Relaxed structures from a DFT study of these cases:
- bulk tetragonal (P4mm) BaTiO3; stress-free
- bulk rock-salt VN; stress-free
- a shorted capacitor of tetragonal (P4mm) BaTiO3 (001) between VN(001) electrodes; 17 cation planes thick, ending in TiO2, rock-salt VN strained to fit the film, abrupt single-domain model

They can include metastable forms, forms that only their symmetry keeps from distorting, and reference structures, such as a clean host or a free molecule. Many lattices were held, and may come from another functional. Learned potentials proposed many of the starting structures, and made any amorphous part.

A periodic stack of film and electrode (8 Ba, 10 N, 26 O, 9 Ti and 10 V atoms), relaxed in r2SCAN+rVV10 with its third lattice vector free:
63
Lattice="3.9652 0 0 0 3.9652 0 0 0 44.9624" pbc="T T T"
O 1.983 0 1.915
O 0 1.983 1.915
Ti 1.983 1.983 2.064
O 1.983 1.983 3.899
Ba 0 0 4.028
O 1.983 0 5.979
O 0 1.983 5.979
Ti 1.983 1.983 6.121
O 1.983 1.983 7.958
Ba 0 0 8.081
O 1.983 0 10.038
O 0 1.983 10.038
Ti 1.983 1.983 10.175
O 1.983 1.983 12.016
Ba 0 0 12.134
O 1.983 0 14.094
O 0 1.983 14.094
Ti 1.983 1.983 14.228
O 1.983 1.983 16.074
Ba 0 0 16.187
O 1.983 0 18.15
O 0 1.983 18.15
Ti 1.983 1.983 18.278
O 1.983 1.983 20.132
Ba 0 0 20.234
O 1.983 0 22.202
O 0 1.983 22.202
Ti 1.983 1.983 22.319
O 1.983 1.983 24.185
Ba 0 0 24.271
O 1.983 0 26.244
O 0 1.983 26.244
Ti 1.983 1.983 26.335
O 1.983 1.983 28.223
Ba 0 0 28.299
O 1.983 0 30.261
O 0 1.983 30.261
Ti 1.983 1.983 30.291
N 0 0 32.26
V 1.983 0 32.287
V 0 1.983 32.287
N 1.983 1.983 32.414
V 0 0 34.249
N 1.983 0 34.45
N 0 1.983 34.45
V 1.983 1.983 34.738
N 0 0 36.474
V 1.983 0 36.624
V 0 1.983 36.624
N 1.983 1.983 36.724
V 0 0 38.621
N 1.983 0 38.678
N 0 1.983 38.678
V 1.983 1.983 38.94
N 0 0 40.705
V 1.983 0 40.776
V 0 1.983 40.776
N 1.983 1.983 40.896
O 1.983 0 42.81
O 0 1.983 42.81
Ti 1.983 1.983 42.98
O 1.983 1.983 44.824
Ba 0 0 44.935
